Relaxed structures: Pm-3m NbIr3(110) on P63/mcm Hf5Ge3(10-10)

2 cells of NbIr3(110) on 1 of Hf5Ge3(10-10), with [1-10] along [0001]; the film is strained by +2.0% and +0.1% in the plane and −0.4% along its normal. The learned potential PET-MAD placed the film on the substrate, for up to three pairs of terminations. DFT then relaxed up to 6 Å on each side of the interface, with the rest of the substrate held and the rest of the film rigid, and the same atoms of each slab alone.

The interface (12 Ge, 20 Hf, 30 Ir and 10 Nb atoms), relaxed in r2SCAN+rVV10:
72
Lattice="5.5015 0 0 0 7.9289 0 0 0 40.32" pbc="T T F"
Ge 4.13 0.931 7.299
Ge 1.373 6.998 7.295
Hf 1.376 1.844 7.393
Hf 4.123 6.084 7.39
Hf 4.126 2.986 8.992
Hf 1.376 4.941 8.991
Hf 2.75 0.001 9.607
Hf 5.5 0 9.609
Ge 1.378 2.422 10.002
Ge 4.129 5.506 10
Ge 4.126 1.546 11.515
Ge 1.376 6.382 11.513
Hf 2.75 3.966 11.906
Hf 5.5 3.964 11.908
Hf 1.375 1.001 12.465
Hf 4.126 6.928 12.465
Hf 4.126 2.001 14.198
Ge 1.375 3.087 14.198
Ge 4.126 4.842 14.198
Hf 1.375 5.928 14.198
Hf 1.364 0.98 15.894
Hf 4.099 6.979 15.874
Hf 2.764 3.926 16.469
Hf 0.007 3.961 16.468
Ge 1.361 6.436 16.85
Ge 4.157 1.521 16.964
Ge 4.146 5.619 18.224
Ge 1.346 2.308 18.322
Hf 1.551 4.848 19.029
Hf 2.578 7.882 19.02
Hf 5.314 7.862 19.253
Hf 4.303 3.264 19.416
Ir 0.752 1.839 20.829
Ir 3.437 5.737 20.774
Ir 3.423 1.585 21.001
Ir 0.538 5.752 21.031
Ir 4.824 3.725 22.239
Nb 2.106 3.772 22.189
Nb 2.008 7.663 22.251
Ir 4.839 7.753 22.279
Ir 0.707 1.782 23.605
Ir 3.441 5.733 23.581
Ir 3.451 1.775 23.665
Ir 0.705 5.728 23.674
Ir 2.078 3.748 24.976
Nb 4.812 3.74 24.957
Ir 2.071 7.713 24.987
Nb 4.83 7.722 24.958
Ir 0.696 1.765 26.347
Ir 3.447 1.766 26.344
Ir 0.696 5.729 26.347
Ir 3.447 5.73 26.344
Nb 2.072 3.748 27.715
Ir 4.822 3.749 27.715
Nb 2.072 7.712 27.715
Ir 4.822 7.714 27.715
Ir 0.699 1.763 29.083
Ir 3.445 1.763 29.084
Ir 0.699 5.728 29.083
Ir 3.445 5.728 29.084
Nb 4.821 3.747 30.447
Nb 4.821 7.711 30.447
Ir 2.072 3.748 30.462
Ir 2.072 7.712 30.462
Ir 0.705 1.763 31.903
Ir 3.439 1.763 31.907
Ir 0.705 5.728 31.903
Ir 3.439 5.728 31.907
Nb 2.072 3.746 33.032
Ir 4.824 3.747 33.023
Nb 2.072 7.71 33.032
Ir 4.824 7.711 33.023

The strained slab of Pm-3m NbIr3(110) alone (30 Ir and 10 Nb atoms), relaxed in r2SCAN+rVV10:
40
Lattice="5.5015 0 0 0 7.9289 0 0 0 25.6" pbc="T T F"
Ir 0.7 1.786 6.795
Ir 3.391 1.786 6.795
Ir 0.7 5.75 6.795
Ir 3.391 5.75 6.794
Nb 2.045 3.768 7.967
Ir 4.796 3.768 8.049
Nb 2.045 7.733 7.967
Ir 4.796 7.733 8.049
Ir 0.664 1.786 9.424
Ir 3.426 1.786 9.423
Ir 3.426 5.75 9.423
Ir 0.664 5.75 9.424
Nb 4.796 3.768 10.743
Nb 4.796 7.733 10.743
Ir 2.045 3.768 10.774
Ir 2.045 7.732 10.774
Ir 0.67 1.785 12.123
Ir 3.421 1.786 12.12
Ir 0.67 5.75 12.123
Ir 3.421 5.751 12.12
Nb 2.045 3.768 13.491
Ir 4.796 3.77 13.491
Nb 2.045 7.733 13.491
Ir 4.796 7.734 13.491
Ir 0.672 1.784 14.859
Ir 3.418 1.784 14.86
Ir 0.672 5.748 14.859
Ir 3.418 5.748 14.86
Ir 2.045 3.768 16.238
Nb 4.795 3.767 16.223
Ir 2.045 7.732 16.238
Nb 4.795 7.732 16.223
Ir 0.678 1.784 17.679
Ir 3.412 1.784 17.683
Ir 0.678 5.748 17.679
Ir 3.412 5.748 17.683
Nb 2.046 3.766 18.808
Ir 4.798 3.767 18.799
Nb 2.046 7.731 18.808
Ir 4.798 7.732 18.799

The interface (12 Ge, 20 Hf, 30 Ir and 10 Nb atoms), relaxed in r2SCAN+rVV10:
72
Lattice="5.5015 0 0 0 7.9289 0 0 0 40.32" pbc="T T F"
Hf 4.129 2.806 7.436
Hf 1.371 5.124 7.44
Hf 5.5 0 7.873
Hf 2.748 7.926 7.87
Ge 1.379 2.437 7.974
Ge 4.125 5.49 7.965
Ge 4.121 1.51 9.825
Ge 1.37 6.416 9.824
Hf 2.748 3.966 10.071
Hf 5.499 3.962 10.072
Hf 1.372 1.032 10.683
Hf 4.12 6.893 10.677
Hf 4.126 2.001 12.432
Ge 1.375 3.087 12.432
Ge 4.126 4.842 12.432
Hf 1.375 5.928 12.432
Hf 1.375 1.001 14.165
Hf 4.126 6.928 14.165
Hf 0.001 3.949 14.707
Hf 2.749 3.949 14.707
Ge 4.126 1.54 15.142
Ge 1.375 6.381 15.125
Ge 1.375 2.367 16.622
Ge 4.126 5.534 16.552
Hf 0.007 7.912 17.09
Hf 2.744 7.912 17.089
Hf 1.376 4.871 17.534
Hf 4.126 3.08 17.6
Ge 4.125 1.072 19.162
Hf 4.125 5.993 19.199
Ge 1.375 6.634 19.335
Hf 1.375 2.043 19.37
Ir 0.035 4.132 20.549
Ir 2.715 4.131 20.549
Ir 0.015 0.041 20.827
Ir 2.735 0.041 20.827
Nb 4.126 2.246 21.87
Ir 1.375 2.072 22.129
Ir 1.375 5.981 22.106
Nb 4.126 5.983 22.209
Ir 0 4.024 23.433
Ir 2.75 4.024 23.434
Ir 2.762 0.079 23.466
Ir 5.49 0.079 23.466
Nb 1.375 2.049 24.822
Ir 4.126 2.053 24.793
Nb 1.375 6.042 24.762
Ir 4.126 6.02 24.83
Ir 0 0.077 26.172
Ir 2.751 0.077 26.175
Ir 0 4.042 26.172
Ir 2.751 4.041 26.175
Ir 1.375 2.061 27.543
Nb 4.126 2.06 27.543
Ir 1.375 6.026 27.543
Nb 4.126 6.024 27.543
Ir 2.753 0.075 28.911
Ir 5.499 0.075 28.912
Ir 2.753 4.04 28.911
Ir 5.499 4.04 28.912
Nb 1.374 2.059 30.275
Ir 4.126 2.059 30.29
Nb 1.374 6.023 30.275
Ir 4.126 6.024 30.29
Ir 2.759 0.075 31.731
Ir 5.493 0.075 31.735
Ir 2.759 4.04 31.731
Ir 5.493 4.039 31.735
Ir 1.377 2.059 32.851
Nb 4.127 2.058 32.86
Ir 1.377 6.023 32.851
Nb 4.127 6.022 32.86

The interface (12 Ge, 20 Hf, 30 Ir and 10 Nb atoms), relaxed in r2SCAN+rVV10:
72
Lattice="5.5015 0 0 0 7.9289 0 0 0 40.32" pbc="T T F"
Ge 1.372 2.413 7.126
Ge 4.123 5.519 7.129
Hf 2.749 0.007 7.549
Hf 5.498 0 7.548
Hf 1.369 4.976 8.041
Hf 4.123 2.96 8.052
Ge 4.126 0.911 9.836
Ge 1.376 7.018 9.832
Hf 1.376 1.995 9.858
Hf 4.124 5.937 9.859
Hf 4.126 2.974 11.579
Hf 1.375 4.958 11.58
Hf 0 0 12.141
Hf 2.751 0 12.141
Ge 1.375 2.421 12.525
Ge 4.126 5.508 12.525
Ge 4.126 1.543 14.045
Ge 1.375 6.386 14.045
Hf 0 3.965 14.43
Hf 2.751 3.965 14.43
Hf 1.375 0.995 14.995
Hf 4.126 6.937 14.996
Hf 4.125 1.984 16.642
Hf 1.374 5.958 16.657
Ge 1.374 3.061 16.801
Ge 4.124 4.866 16.784
Hf 4.111 6.824 18.753
Hf 1.359 1.16 18.881
Ge 4.11 1.545 19.153
Hf 2.746 4.008 19.197
Hf 5.496 3.995 19.195
Ge 1.359 6.45 19.174
Ir 2.72 1.988 21.097
Ir 5.493 1.988 21.098
Ir 2.776 5.997 21.075
Ir 5.436 5.994 21.072
Nb 1.354 0.021 22.38
Nb 1.357 3.983 22.383
Ir 4.107 4.035 22.4
Ir 4.106 0.06 22.478
Ir 2.719 2.046 23.799
Ir 5.494 2.046 23.8
Ir 2.733 6.001 23.803
Ir 5.479 6.001 23.803
Ir 1.356 0.045 25.144
Nb 4.107 0.057 25.106
Ir 1.356 4.016 25.142
Nb 4.106 4.01 25.094
Ir 2.732 2.033 26.512
Ir 5.482 2.032 26.514
Ir 2.732 5.997 26.512
Ir 5.482 5.997 26.514
Nb 1.356 0.05 27.882
Ir 4.107 0.052 27.882
Nb 1.356 4.015 27.882
Ir 4.107 4.016 27.882
Ir 2.729 2.03 29.251
Ir 5.484 2.03 29.25
Ir 2.729 5.995 29.251
Ir 5.484 5.995 29.25
Nb 4.106 0.05 30.615
Ir 1.356 0.05 30.63
Ir 1.356 4.015 30.63
Nb 4.106 4.014 30.615
Ir 2.723 2.03 32.074
Ir 5.491 2.03 32.071
Ir 2.723 5.995 32.074
Ir 5.491 5.995 32.071
Nb 1.357 0.048 33.199
Ir 4.109 0.049 33.191
Nb 1.357 4.013 33.199
Ir 4.109 4.014 33.191
